Relaxed point defects in Sr3GeS4 (Pmn21)

Each is one defect in a periodic cell, named by the atoms that it adds and removes. Nearby atoms may have rearranged, and its site needn't be the most stable one. Unless it was free, the lattice is the bulk crystal's, which may come from another functional.

One S vacancy (Ge8S31Sr24, charge +2), loosely relaxed in r2SCAN+rVV10:
63
Lattice="0 0 -11.9312 11.8457 0 -5.9656 0 -11.9251 -5.9656" pbc="T T T"
Sr 8.888 -10.472 -20.93
Ge 11.764 -7.284 -20.575
Ge 6.115 -10.563 -18.079
S 8.83 -4.484 -17.957
Sr 11.844 -10.497 -17.908
S 2.863 -10.371 -17.925
S 8.826 -10.449 -17.941
Sr 8.843 -7.468 -17.909
S 11.843 -7.446 -17.949
S 5.966 -6.987 -17.915
Sr 2.957 -10.453 -14.966
S 2.894 -7.457 -14.968
Sr 2.97 -4.472 -14.984
S 0 -10.908 -14.922
Sr 8.869 -10.447 -14.919
S 8.961 -7.458 -14.943
Sr 5.915 -7.429 -14.918
Sr 8.858 -4.478 -14.934
Sr 5.923 -1.451 -14.909
S 8.919 -1.513 -14.936
S 5.896 -10.4 -14.492
S 5.892 -4.457 -14.507
Ge 5.745 -10.568 -12.113
Ge 5.716 -4.576 -12.131
S 3.016 -10.447 -11.966
S 8.978 -10.371 -11.958
Sr 3.002 -7.47 -11.992
Sr 8.728 -7.45 -11.976
Sr -0.001 -4.452 -11.995
S 3.024 -4.483 -11.985
S 8.987 -4.529 -11.979
Sr 2.991 -1.461 -11.954
Sr 11.844 -10.664 -11.939
S 5.878 -6.979 -11.928
Sr 8.861 -1.519 -11.949
S 5.945 -1.018 -11.933
S 0.002 -1.57 -11.485
Ge 0.056 -7.277 -9.362
Ge 0.003 -1.366 -9.09
S 0.002 -10.838 -8.98
Sr 2.974 -10.451 -8.953
S 2.848 -7.452 -9.005
S 9.017 -7.459 -8.974
Sr 5.931 -7.426 -8.954
S 0.01 -4.977 -9.031
S 11.836 -4.987 -8.991
Sr 2.985 -4.469 -8.97
Sr 8.873 -4.46 -9.021
S 2.93 -1.505 -8.984
S 8.92 -1.492 -8.965
Sr 5.922 -1.446 -8.944
S 5.952 -4.461 -8.55
S 5.955 -10.39 -8.53
Ge 6.1 -4.586 -6.174
Sr 3.114 -7.454 -6
S 2.883 -4.525 -6.01
Sr 0.007 -4.296 -6.05
Sr 2.986 -1.513 -5.99
Sr 8.852 -1.466 -5.98
S 5.905 -1.024 -5.966
S 0.004 -1.456 -5.554
Ge 0.005 -1.298 -3.158
S 2.928 -1.49 -3.013

One S vacancy (Ge8S31Sr24, charge -2), loosely relaxed in r2SCAN+rVV10:
63
Lattice="0 0 -11.9312 11.8457 0 -5.9656 0 -11.9251 -5.9656" pbc="T T T"
Ge 11.384 -7.805 -21.084
Sr 8.957 -10.464 -20.907
Ge 5.864 -10.603 -18.112
S 8.88 -10.442 -17.957
Sr 8.895 -7.46 -17.959
Sr 11.838 -10.461 -17.854
S 3.007 -10.432 -17.923
S 5.919 -7.036 -17.938
S 8.849 -4.495 -17.946
S 11.82 -7.484 -17.531
Ge 11.713 -7.382 -15.111
Sr 8.933 -10.487 -14.959
S 3.032 -7.489 -14.952
S 8.911 -7.47 -14.977
S 11.839 -10.46 -14.886
Sr 2.879 -10.428 -14.923
Sr 5.927 -7.445 -14.944
S 11.802 -4.929 -14.932
Sr 2.925 -4.527 -14.948
Sr 8.92 -4.438 -14.94
Sr 5.898 -1.474 -14.935
S 8.801 -1.484 -14.931
S 5.93 -10.446 -14.536
S 5.916 -4.472 -14.529
Ge 6.053 -10.624 -12.151
Ge 5.857 -4.642 -12.143
S 8.796 -10.462 -11.974
S 2.931 -10.433 -11.972
Sr 2.925 -7.46 -11.983
Sr 8.879 -7.452 -11.995
S 5.907 -7.032 -11.968
S 3.024 -4.474 -11.958
S 8.867 -4.481 -11.971
Sr 2.941 -1.475 -11.988
Sr 8.908 -1.497 -11.964
S 5.911 -1.065 -11.962
Sr 11.834 -10.456 -11.852
Sr 0.008 -4.509 -11.937
Sr 11.842 -4.463 -11.929
S 11.778 -7.48 -11.586
S 0.063 -1.51 -11.46
Sr 2.902 -10.411 -8.981
S 8.801 -7.514 -9.039
S 2.967 -7.441 -8.988
Sr 5.885 -7.436 -8.977
Sr 8.974 -4.523 -8.988
Sr 2.862 -4.444 -8.961
S 3.045 -1.459 -9.031
Sr 5.957 -1.492 -8.969
S 8.874 -1.534 -8.968
Ge 0.464 -1.182 -9.039
S 5.923 -10.429 -8.563
S 5.922 -4.479 -8.574
Ge 5.948 -4.643 -6.196
Sr 2.892 -7.436 -5.985
S 2.991 -4.462 -6
Sr 2.931 -1.475 -6.021
Sr 8.949 -1.511 -5.972
S 5.944 -1.087 -5.998
S 0.011 -1.493 -5.525
Ge 0.119 -1.555 -3.112
S 0.046 -4.039 -2.968
S 2.919 -1.505 -3.046

One S vacancy (Ge8S31Sr24, charge +1, atomic moments summing to 0.3 μB), loosely relaxed in r2SCAN+rVV10:
63
Lattice="0 0 -11.9312 11.8457 0 -5.9656 0 -11.9251 -5.9656" pbc="T T T"
Sr 8.891 -10.456 -20.931
Ge 11.744 -7.293 -20.77
Ge 6.095 -10.571 -18.079
S 11.843 -7.457 -17.975
S 8.822 -4.473 -17.952
S 8.819 -10.453 -17.941
Sr 11.844 -10.465 -17.899
S 2.892 -10.39 -17.925
Sr 8.874 -7.459 -17.91
S 5.944 -7.004 -17.926
Sr 11.844 -4.49 -17.945
Sr 2.956 -10.437 -14.962
S 2.938 -7.454 -14.964
Sr 2.96 -4.479 -14.973
S 0.001 -10.91 -14.911
Sr 8.873 -10.437 -14.919
S 8.91 -7.456 -14.943
Sr 5.917 -7.43 -14.924
Sr 8.87 -4.48 -14.935
Sr 5.924 -1.459 -14.915
S 8.913 -1.503 -14.939
S 5.896 -10.415 -14.495
S 5.897 -4.456 -14.51
Ge 5.753 -10.575 -12.113
Ge 5.745 -4.6 -12.13
S 3.023 -10.451 -11.964
S 8.952 -10.388 -11.96
Sr 2.97 -7.46 -11.991
Sr 8.81 -7.444 -11.977
S 3.029 -4.474 -11.978
S 8.954 -4.504 -11.977
Sr 2.98 -1.462 -11.957
Sr 8.87 -1.515 -11.951
Sr 11.844 -10.561 -11.927
S 5.901 -6.999 -11.939
S 5.944 -1.032 -11.939
S 0.003 -1.536 -11.526
Ge 0.085 -7.294 -9.115
Ge 0.007 -1.366 -9.126
S 0.003 -10.861 -8.971
Sr 2.97 -10.445 -8.953
S 8.968 -7.451 -8.973
S 2.9 -7.448 -9.001
Sr 5.932 -7.426 -8.96
S 0.015 -4.944 -9.005
S 11.831 -4.943 -8.982
Sr 2.978 -4.466 -8.969
Sr 8.878 -4.462 -9.013
S 2.935 -1.494 -8.988
S 8.91 -1.488 -8.97
Sr 5.921 -1.453 -8.95
S 5.948 -4.457 -8.553
S 5.954 -10.405 -8.534
Ge 6.084 -4.606 -6.172
Sr 3.036 -7.447 -5.993
S 2.905 -4.501 -6.005
Sr 0.003 -4.385 -6.024
Sr 2.974 -1.51 -5.993
Sr 8.865 -1.461 -5.983
S 5.904 -1.036 -5.971
S 0.002 -1.478 -5.569
Ge 0.005 -1.317 -3.171
S 2.934 -1.489 -3.017

One S vacancy (Ge8S31Sr24, charge -1, atomic moments summing to 0.4 μB), loosely relaxed in r2SCAN+rVV10:
63
Lattice="0 0 -11.9312 11.8457 0 -5.9656 0 -11.9251 -5.9656" pbc="T T T"
Ge 11.488 -7.865 -21.075
Sr 8.918 -10.487 -20.906
Ge 5.863 -10.597 -18.107
S 8.885 -10.44 -17.963
S 3.001 -10.439 -17.929
Sr 8.889 -7.459 -17.93
S 5.926 -7.032 -17.934
S 8.854 -4.491 -17.94
Sr 11.836 -10.459 -17.841
S 11.824 -7.466 -17.504
Ge 11.739 -7.347 -15.094
Sr 8.922 -10.473 -14.965
S 3.03 -7.485 -14.953
S 8.933 -7.464 -14.964
S 11.842 -10.475 -14.916
Sr 2.921 -10.411 -14.935
Sr 5.941 -7.437 -14.937
S 11.822 -4.88 -14.917
Sr 2.927 -4.521 -14.944
Sr 8.909 -4.446 -14.935
Sr 5.889 -1.481 -14.933
S 8.803 -1.492 -14.934
S 5.928 -10.444 -14.535
S 5.911 -4.472 -14.522
Ge 6.037 -10.61 -12.147
Ge 5.86 -4.638 -12.136
S 8.809 -10.451 -11.971
Sr 11.841 -10.46 -11.975
S 2.925 -10.44 -11.991
Sr 2.937 -7.462 -11.977
Sr 8.875 -7.44 -11.993
S 5.915 -7.028 -11.958
S 3.016 -4.478 -11.957
S 8.871 -4.479 -11.965
Sr 2.95 -1.486 -11.994
Sr 8.894 -1.496 -11.964
S 5.904 -1.058 -11.955
Sr 0.005 -4.493 -11.922
Sr 11.84 -4.48 -11.921
S 11.785 -7.51 -11.513
S 0.052 -1.475 -11.474
Ge 0.357 -1.124 -9.102
Sr 2.918 -10.42 -8.996
S 2.982 -7.454 -8.987
S 8.901 -7.504 -9.017
Sr 5.909 -7.436 -8.972
Sr 2.903 -4.485 -8.966
Sr 8.931 -4.473 -8.985
S 2.951 -1.467 -9.021
Sr 5.934 -1.486 -8.968
S 8.864 -1.515 -8.969
S 5.929 -10.428 -8.561
S 5.921 -4.474 -8.567
Ge 5.941 -4.641 -6.183
Sr 2.921 -7.445 -5.987
S 2.986 -4.469 -6
Sr 2.949 -1.481 -6.003
Sr 8.921 -1.507 -5.974
S 5.938 -1.072 -5.999
S 0.013 -1.515 -5.554
Ge 0.093 -1.608 -3.153
S 0.019 -4.118 -2.973
S 2.901 -1.511 -3.043

One Sr vacancy (Ge8S32Sr23, charge -2), relaxed in r2SCAN+rVV10:
63
Lattice="0 0 -11.9312 11.8457 0 -5.9656 0 -11.9251 -5.9656" pbc="T T T"
Ge 11.837 -7.282 -21.139
Sr 8.963 -10.443 -20.925
Ge 5.733 -10.586 -18.097
Sr 11.84 -10.493 -17.904
S 3.251 -10.419 -17.937
S 8.94 -10.419 -17.94
Sr 8.876 -7.475 -17.935
S 5.904 -7.025 -17.929
S 8.843 -4.47 -17.944
Sr 11.843 -4.51 -17.885
S 11.841 -7.464 -17.502
S 11.842 -1.601 -17.429
Ge 11.819 -7.333 -15.113
Ge 11.839 -1.368 -15.082
Sr 2.883 -10.436 -14.963
S 2.957 -7.438 -14.969
S 8.907 -7.444 -14.955
S 0 -10.956 -14.915
Sr 8.931 -10.441 -14.933
Sr 5.922 -7.457 -14.941
S 11.84 -4.947 -14.917
Sr 2.955 -4.467 -14.944
Sr 8.887 -4.461 -14.949
S 8.869 -1.498 -14.943
Sr 5.916 -1.434 -14.931
S 5.927 -10.418 -14.563
S 5.922 -4.465 -14.54
Ge 6.111 -10.584 -12.131
Ge 5.911 -4.63 -12.147
S 2.897 -10.418 -11.969
S 8.591 -10.416 -11.975
Sr 2.963 -7.473 -11.975
Sr 8.946 -7.468 -11.967
S 5.944 -7.024 -11.966
S 2.999 -4.466 -11.971
S 8.854 -4.459 -11.977
Sr 2.872 -1.42 -11.966
Sr 8.874 -1.447 -11.961
S 5.883 -1.094 -11.959
Sr 11.841 -4.475 -11.929
S 11.844 -7.393 -11.536
S 0.003 -10.868 -8.975
Sr 2.913 -10.434 -8.966
Sr 5.921 -7.456 -8.975
S 2.954 -7.443 -9.002
S 8.897 -7.443 -8.991
Sr 2.951 -4.465 -8.981
Sr 8.883 -4.464 -8.982
S 2.974 -1.494 -8.992
S 8.884 -1.495 -8.981
Sr 5.922 -1.436 -8.965
S 11.843 -4.877 -8.944
S 5.924 -10.418 -8.597
S 5.921 -4.466 -8.574
Ge 5.928 -4.63 -6.183
Sr 2.894 -7.474 -6.012
S 2.987 -4.462 -6.003
Sr 2.966 -1.449 -6.007
Sr 8.962 -1.423 -5.994
S 5.958 -1.092 -5.992
S 0.003 -1.531 -5.555
Ge 0.021 -1.266 -3.156
S 2.949 -1.491 -3.031

One Ge vacancy (Ge7S32Sr24, charge -2), relaxed in r2SCAN+rVV10:
63
Lattice="0 0 -11.9312 11.8457 0 -5.9656 0 -11.9251 -5.9656" pbc="T T T"
Sr 8.889 -10.422 -20.885
Ge 5.851 -10.611 -18.092
S 3.024 -10.465 -17.905
S 8.856 -10.455 -17.928
Sr 8.939 -7.465 -17.946
S 5.916 -7.037 -17.918
S 8.856 -4.479 -17.928
S 0.004 -10.853 -14.918
Sr 2.957 -10.422 -14.913
Sr 8.945 -10.445 -14.942
S 3.059 -7.484 -14.946
Sr 5.962 -7.452 -14.922
S 8.927 -7.469 -14.925
Sr 2.942 -4.53 -14.925
Sr 8.922 -4.496 -14.94
Sr 5.919 -1.49 -14.915
S 8.894 -1.499 -14.935
S 5.956 -10.464 -14.512
S 5.942 -4.472 -14.515
S 11.843 -7.488 -12.199
Ge 5.984 -10.615 -12.128
Ge 5.942 -4.659 -12.125
S 3 -10.458 -11.95
S 8.83 -10.465 -11.952
Sr 2.912 -7.467 -11.985
S 5.924 -7.034 -11.952
S 2.998 -4.481 -11.951
S 8.844 -4.471 -11.961
Sr 2.944 -1.511 -11.957
Sr 0.001 -10.403 -11.875
Sr 8.924 -7.455 -11.923
Sr -0.001 -4.574 -11.939
Sr 11.842 -4.549 -11.942
Sr 8.895 -1.488 -11.947
S 5.911 -1.082 -11.938
S 0.005 -7.475 -11.782
S 0.005 -1.522 -11.533
Ge 11.832 -1.685 -9.154
Ge 0.006 -1.316 -9.144
Sr 2.901 -10.447 -8.97
S 2.911 -7.468 -8.972
Sr 5.88 -7.45 -8.951
S 8.782 -7.486 -8.979
S 0.002 -4.804 -8.953
Sr 2.921 -4.495 -8.969
Sr 8.902 -4.533 -8.968
S 2.955 -1.497 -8.981
S 8.9 -1.534 -8.972
S 0.003 -10.427 -8.926
Ge 0.004 -7.384 -8.93
Sr 5.927 -1.493 -8.95
S 5.893 -10.46 -8.544
S 5.902 -4.471 -8.545
Ge 5.879 -4.659 -6.155
Sr 0.001 -10.431 -6
Sr 2.916 -7.46 -5.959
S 3.008 -4.477 -5.984
Sr 2.952 -1.49 -5.985
Sr 8.905 -1.512 -5.983
S 5.938 -1.087 -5.975
S 0.002 -1.536 -5.586
S 0.001 -4.166 -3.002
S 2.951 -1.533 -3.016

One interstitial S atom (Ge8S33Sr24, charge -2), loosely relaxed in r2SCAN+rVV10:
65
Lattice="0 0 -11.9312 11.8457 0 -5.9656 0 -11.9251 -5.9656" pbc="T T T"
Sr 8.975 -10.518 -20.971
Ge 5.959 -10.619 -18.167
S 3.089 -10.471 -17.976
S 8.938 -10.456 -18.009
Sr 9.157 -7.497 -18.023
S 6.079 -7.064 -18.02
S 8.939 -4.529 -18.02
S 3.248 -7.474 -15.065
S 0.086 -10.953 -14.992
Sr 3.015 -10.396 -14.998
Sr 9.031 -10.448 -15.013
Sr 6.076 -7.45 -15.013
S 8.96 -7.481 -14.981
Sr 3.05 -4.53 -14.993
Sr 9.02 -4.521 -14.995
Sr 5.998 -1.496 -14.985
S 8.94 -1.549 -15.008
S 6.015 -10.462 -14.583
S 6.016 -4.463 -14.574
S 0.029 -7.509 -13.702
Ge 6.022 -10.619 -12.207
Ge 5.916 -4.664 -12.19
Sr 2.875 -7.461 -12.123
Sr 8.899 -7.47 -12.077
S 8.925 -10.485 -12.028
S 3.078 -10.44 -12.027
Sr 0.077 -10.323 -11.982
S 5.917 -7.045 -12.022
Sr 0.095 -4.722 -11.991
S 3.094 -4.498 -12
S 8.909 -4.468 -12.042
Sr 3.019 -1.516 -12.019
Sr 8.988 -1.489 -12.01
S 5.992 -1.089 -12.012
S 0.09 -1.632 -11.588
S 0.119 -7.515 -10.964
Ge 11.015 -6.67 -9.586
Ge 0.145 -1.4 -9.191
S 8.708 -7.62 -9.121
Sr 8.976 -4.447 -9.072
S 3.008 -1.492 -9.052
S 0.103 -10.386 -8.959
Sr 2.99 -10.432 -9.034
S 3.005 -7.454 -8.984
Sr 5.892 -7.45 -9.037
Sr 2.994 -4.481 -8.996
Sr 5.99 -1.479 -9.017
S 8.916 -1.503 -9.036
S 0.105 -4.774 -8.888
Ge 0.297 -7.382 -8.72
S 5.975 -10.466 -8.617
S 5.999 -4.48 -8.613
Ge 6.105 -4.692 -6.227
Sr 3.022 -1.494 -6.063
Sr 8.981 -1.534 -6.064
Sr 0.076 -10.554 -6.044
Sr 3.039 -7.462 -6.002
S 3.043 -4.482 -6.027
S 5.997 -1.091 -6.041
Sr 0.049 -4.491 -5.938
S 0.052 -7.619 -5.578
S 0.107 -1.454 -5.613
Ge 0.265 -1.486 -3.207
S 3.016 -1.505 -3.089
S 0.185 -3.896 -2.96

One interstitial S atom (Ge8S33Sr24, charge -1, atomic moments summing to 0.6 μB), loosely relaxed in r2SCAN+rVV10:
65
Lattice="0 0 -11.9312 11.8457 0 -5.9656 0 -11.9251 -5.9656" pbc="T T T"
Sr 8.964 -10.486 -20.969
Ge 5.925 -10.597 -18.166
S 3.077 -10.452 -17.999
S 8.95 -10.445 -18.006
Sr 9.139 -7.497 -17.972
S 6.088 -7.041 -18
S 8.953 -4.519 -18.01
S 3.214 -7.461 -15.054
S 0.088 -10.958 -15.016
Sr 3.02 -10.382 -15.004
Sr 8.994 -10.429 -15.013
S 8.935 -7.463 -14.957
Sr 6.051 -7.435 -14.99
Sr 3.048 -4.528 -15.009
Sr 8.983 -4.505 -14.995
Sr 5.983 -1.479 -14.99
S 8.927 -1.528 -15.009
S 6.002 -10.444 -14.582
S 5.999 -4.449 -14.559
S 0.068 -7.623 -13.554
Ge 5.97 -10.602 -12.203
Ge 5.897 -4.649 -12.18
Sr 2.882 -7.466 -12.107
Sr 8.894 -7.453 -12.057
S 8.967 -10.453 -12.028
Sr 0.078 -10.387 -12.023
S 3.094 -10.433 -12.027
S 5.911 -7.025 -12
Sr 0.082 -4.789 -12.013
S 3.06 -4.498 -12.018
S 8.949 -4.468 -12.033
Sr 3.013 -1.514 -12.035
Sr 8.961 -1.477 -12.017
S 5.969 -1.062 -12.02
S 0.09 -1.621 -11.627
S 0.116 -7.643 -10.873
Ge 11.212 -6.738 -9.475
Ge 0.16 -1.391 -9.235
S 8.77 -7.521 -9.087
Sr 8.91 -4.435 -9.066
S 2.994 -1.476 -9.067
S 0.103 -10.831 -8.997
Sr 3.008 -10.428 -9.045
S 3.009 -7.422 -8.976
Sr 5.915 -7.423 -9.018
Sr 3.043 -4.454 -9.021
Sr 5.988 -1.451 -9.022
S 8.92 -1.492 -9.039
S 0.135 -4.868 -8.919
Ge 0.392 -7.256 -8.666
S 5.969 -10.434 -8.623
S 5.988 -4.452 -8.594
Ge 6.095 -4.668 -6.206
Sr 3.038 -1.481 -6.067
Sr 8.977 -1.513 -6.059
Sr 0.08 -10.497 -6.023
Sr 3.083 -7.441 -5.991
S 3.059 -4.462 -6.047
Sr 0.075 -4.409 -6.028
S 5.994 -1.07 -6.043
S 0.101 -1.445 -5.653
S 0.07 -7.463 -5.629
Ge 0.207 -1.345 -3.256
S 0.08 -4.375 -3.079
S 2.977 -1.497 -3.097

One interstitial Sr atom (Ge8S32Sr25, charge +2), loosely relaxed in r2SCAN+rVV10:
65
Lattice="0 0 -11.9312 11.8457 0 -5.9656 0 -11.9251 -5.9656" pbc="T T T"
Sr 8.922 -10.423 -20.986
Ge 11.586 -7.29 -21.025
S 11.742 -10.911 -20.859
Ge 6.423 -10.928 -18.439
S 8.789 -10.475 -18.022
S 2.763 -10.363 -17.898
Sr 11.823 -10.446 -17.851
Sr 8.889 -7.388 -17.896
S 8.783 -4.435 -17.937
S 5.956 -6.866 -17.847
S 11.804 -7.451 -17.488
S 11.804 -1.483 -17.505
Sr 4.947 -9.167 -16.765
Ge 11.76 -7.284 -15.096
Sr 5.928 -1.509 -15.065
Ge 11.648 -1.381 -15.117
S 3.173 -7.507 -15.046
Sr 2.959 -4.464 -14.961
S 8.973 -1.471 -14.994
S 11.805 -10.847 -14.904
Sr 8.889 -10.428 -14.945
S 8.965 -7.443 -14.935
S 11.834 -4.905 -14.917
Sr 8.917 -4.438 -14.931
Sr 2.72 -10.503 -14.75
Sr 6.058 -7.145 -14.583
S 5.945 -10.347 -14.481
S 5.948 -4.352 -14.42
Ge 6.038 -10.565 -12.054
S 6.07 -1.247 -12.109
S 8.734 -10.398 -12.001
Sr 2.946 -7.423 -11.967
Ge 5.916 -4.502 -12.029
S 8.806 -4.455 -11.965
S 2.965 -4.44 -11.979
Sr 2.944 -1.454 -11.976
Sr 8.983 -1.537 -11.992
S 2.902 -10.395 -11.891
Sr 11.733 -10.44 -11.915
Sr 8.831 -7.398 -11.918
Sr 0.002 -4.47 -11.922
Sr 11.785 -4.431 -11.913
S 5.909 -6.908 -11.776
S 11.676 -7.44 -11.487
Ge 11.786 -1.316 -9.131
S 3.008 -7.434 -9.001
Sr 2.965 -4.414 -8.987
Sr 8.887 -4.424 -8.988
S 3.037 -1.453 -9.014
S 8.948 -1.452 -9.018
Sr 5.95 -1.424 -9.019
Sr 2.936 -10.426 -8.947
Sr 5.92 -7.384 -8.872
S 8.967 -7.423 -8.941
S 11.808 -4.921 -8.932
S 6.033 -10.495 -8.767
S 5.964 -4.402 -8.511
Ge 6.095 -4.462 -6.151
Sr 2.626 -7.226 -6.126
S 5.955 -1.013 -6.052
S 2.878 -4.381 -6.003
Sr 2.961 -1.455 -6
Sr 8.889 -1.461 -6.042
S 0.013 -1.463 -5.554
S 2.981 -1.471 -3.02

One interstitial Sr atom (Ge8S32Sr25, charge +1, atomic moments summing to 0.6 μB), loosely relaxed in r2SCAN+rVV10:
65
Lattice="0 0 -11.9312 11.8457 0 -5.9656 0 -11.9251 -5.9656" pbc="T T T"
Sr 8.994 -10.355 -21.008
Ge 11.712 -7.244 -21.013
S 11.808 -10.873 -20.844
Ge 7.01 -11.48 -19.239
S 2.857 -10.301 -17.855
Sr 8.911 -7.336 -17.86
S 8.752 -4.405 -17.899
Sr 11.844 -10.402 -17.847
S 8.879 -10.282 -17.781
S 5.885 -7.061 -17.827
Sr 11.803 -4.433 -17.849
S 11.806 -1.447 -17.537
Sr 5.61 -9.897 -17.378
S 11.837 -7.403 -17.449
Ge 11.831 -7.255 -15.054
Sr 5.856 -1.594 -15.12
Ge 11.668 -1.362 -15.134
S 9.099 -1.534 -15.021
S 11.815 -10.839 -14.887
S 2.951 -7.418 -14.911
S 8.865 -7.414 -14.897
S 11.813 -4.87 -14.882
Sr 8.865 -4.478 -14.901
Sr 2.895 -4.44 -14.884
Sr 2.842 -10.394 -14.814
Sr 8.886 -10.385 -14.848
Sr 5.894 -7.291 -14.72
S 5.882 -10.326 -14.635
S 5.892 -4.404 -14.424
Ge 5.808 -10.535 -11.97
Ge 5.876 -4.549 -12.034
S 2.994 -10.366 -11.885
S 8.804 -10.368 -11.948
Sr 11.784 -10.4 -11.895
Sr 2.928 -7.373 -11.904
Sr 8.825 -7.388 -11.92
S 2.941 -4.4 -11.91
S 8.815 -4.423 -11.93
Sr 11.813 -4.444 -11.881
Sr 8.937 -1.502 -11.941
Sr 2.895 -1.42 -11.929
S 5.839 -1.108 -11.945
S 5.88 -6.956 -11.828
S 11.741 -7.408 -11.47
S 11.829 -1.444 -11.519
S 5.802 -10.352 -9.158
S 3.019 -1.42 -8.975
Sr 5.922 -1.411 -8.958
S 8.902 -1.445 -8.989
Sr 2.882 -10.377 -8.921
S 2.898 -7.375 -8.924
Sr 5.873 -7.364 -8.908
S 8.886 -7.396 -8.92
S 11.787 -4.861 -8.9
Sr 2.924 -4.377 -8.92
Sr 8.853 -4.418 -8.942
S 5.908 -4.419 -8.457
Ge 5.97 -4.582 -6.107
Sr 2.913 -1.421 -6.01
Sr 8.882 -1.418 -6.023
S 5.9 -1.004 -6.023
Sr 2.796 -7.287 -5.945
S 2.941 -4.375 -5.936
Ge -0.001 -1.301 -3.151
S 2.915 -1.442 -3.005

One interstitial Ge atom (Ge9S32Sr24, charge +4), relaxed in r2SCAN+rVV10:
65
Lattice="0 0 -11.9312 11.8457 0 -5.9656 0 -11.9251 -5.9656" pbc="T T T"
Sr 8.946 -10.442 -20.9
Ge 5.977 -10.992 -18.411
Sr 8.762 -7.351 -17.979
Sr 11.823 -4.417 -17.951
S 8.834 -4.434 -17.909
S 3.877 -10.363 -17.798
S 8.088 -10.351 -17.787
S 5.922 -6.946 -17.832
S 11.699 -7.479 -17.536
Ge 11.335 -7.066 -15.341
Sr 5.959 -1.65 -15.05
Ge 0.089 -7.221 -15.045
S 11.753 -4.891 -14.957
S 2.867 -7.482 -14.883
Sr 5.882 -7.441 -14.86
S 9.104 -7.441 -14.949
Sr 2.963 -4.481 -14.888
Sr 8.825 -4.377 -14.93
S 8.941 -1.454 -14.894
S 0.063 -10.883 -14.836
Sr 3.049 -10.466 -14.804
Sr 8.879 -10.489 -14.826
S 5.937 -4.545 -14.46
S 5.984 -10.394 -14.439
Ge 5.992 -10.583 -12.069
Ge 6.026 -4.663 -12.075
S 8.818 -4.498 -11.963
Sr 8.905 -1.549 -11.955
S 5.965 -1.258 -12.01
Sr 0.134 -10.487 -11.889
S 3.012 -10.42 -11.874
S 8.906 -10.418 -11.921
Sr 2.965 -7.439 -11.929
S 5.934 -7.049 -11.885
S 2.914 -4.522 -11.902
Sr 11.832 -4.484 -11.904
Sr 2.997 -1.608 -11.938
Sr 11.802 -10.515 -11.793
Sr 8.882 -7.452 -11.846
S 0.068 -1.464 -11.489
S 11.809 -1.474 -11.521
Ge 11.691 -1.384 -9.154
Ge 0.107 -1.361 -9.096
Sr 3.074 -10.612 -8.962
S 11.841 -4.86 -8.957
Sr 8.854 -4.504 -8.955
S 2.946 -1.477 -8.976
S 9.011 -1.493 -8.98
S 0.011 -10.804 -8.926
S 2.902 -7.526 -8.912
S 8.892 -7.487 -8.932
Sr 5.948 -7.436 -8.888
Sr 2.956 -4.443 -8.944
Sr 5.943 -1.474 -8.928
S 5.991 -10.543 -8.675
S 5.902 -4.467 -8.515
Ge 0.932 -8.448 -7.983
Ge 5.929 -4.562 -6.126
S 2.942 -4.467 -5.976
Sr 2.984 -1.507 -5.957
S 5.96 -1.032 -6.003
Sr 8.916 -1.474 -5.942
Sr 3.072 -7.378 -5.838
S 0.045 -7.478 -5.531
S 3 -1.541 -2.969

One interstitial Ge atom (Ge9S32Sr24, charge +2), loosely relaxed in r2SCAN+rVV10:
65
Lattice="0 0 -11.9312 11.8457 0 -5.9656 0 -11.9251 -5.9656" pbc="T T T"
Sr 8.929 -10.543 -20.871
Ge 11.333 -7.066 -20.405
S 11.742 -7.411 -18.233
Ge 5.833 -10.616 -18.085
S 3.111 -10.51 -17.942
S 8.975 -10.419 -17.908
S 5.916 -7.03 -17.895
S 8.792 -4.486 -17.942
Sr 11.792 -4.417 -17.894
Sr 8.799 -7.488 -17.84
Ge 0.888 -8.459 -15.85
S 11.78 -4.788 -14.959
S 0.15 -10.656 -14.887
Sr 3.164 -10.598 -14.947
Sr 8.948 -10.482 -14.916
S 2.91 -7.584 -14.933
Sr 5.961 -7.469 -14.903
S 8.963 -7.443 -14.929
Ge 11.597 -7.204 -14.885
Sr 2.942 -4.506 -14.941
Sr 8.83 -4.443 -14.936
Sr 5.925 -1.485 -14.906
S 8.872 -1.522 -14.923
S 6.004 -10.44 -14.484
S 5.885 -4.515 -14.517
S 11.8 -7.451 -12.56
Ge 5.863 -10.62 -12.089
Ge 5.985 -4.664 -12.125
S 3.063 -10.482 -11.994
Sr 8.89 -7.48 -12
S 2.893 -4.531 -11.974
Sr 11.799 -4.509 -12.022
Sr 3.019 -1.574 -12.006
Sr 0.059 -10.49 -11.892
S 8.976 -10.418 -11.911
Sr 2.981 -7.473 -11.914
S 5.952 -7.063 -11.939
S 8.787 -4.494 -11.948
Sr 8.895 -1.461 -11.944
S 5.926 -1.077 -11.922
S 0.073 -1.476 -11.492
Ge 0.271 -1.339 -9.164
S 0.085 -10.905 -8.992
Sr 3.044 -10.485 -8.997
S 3.03 -7.529 -9.032
S 11.732 -4.898 -8.951
Sr 2.943 -4.59 -8.979
Sr 8.795 -4.363 -8.973
S 2.853 -1.577 -9.008
S 8.903 -1.483 -8.954
Sr 5.924 -7.451 -8.944
S 9.099 -7.428 -8.918
Sr 5.965 -1.498 -8.946
S 5.986 -10.421 -8.543
S 5.9 -4.486 -8.542
Sr 0.075 -10.497 -6.097
Sr 2.986 -7.495 -6.134
Ge 5.979 -4.631 -6.146
S 2.907 -4.543 -5.975
Sr 2.982 -1.577 -5.973
Sr 8.886 -1.456 -5.963
S 5.914 -1.081 -5.977
S 0.03 -1.532 -5.577
Ge 0.111 -1.362 -3.198
S 2.919 -1.542 -3.036
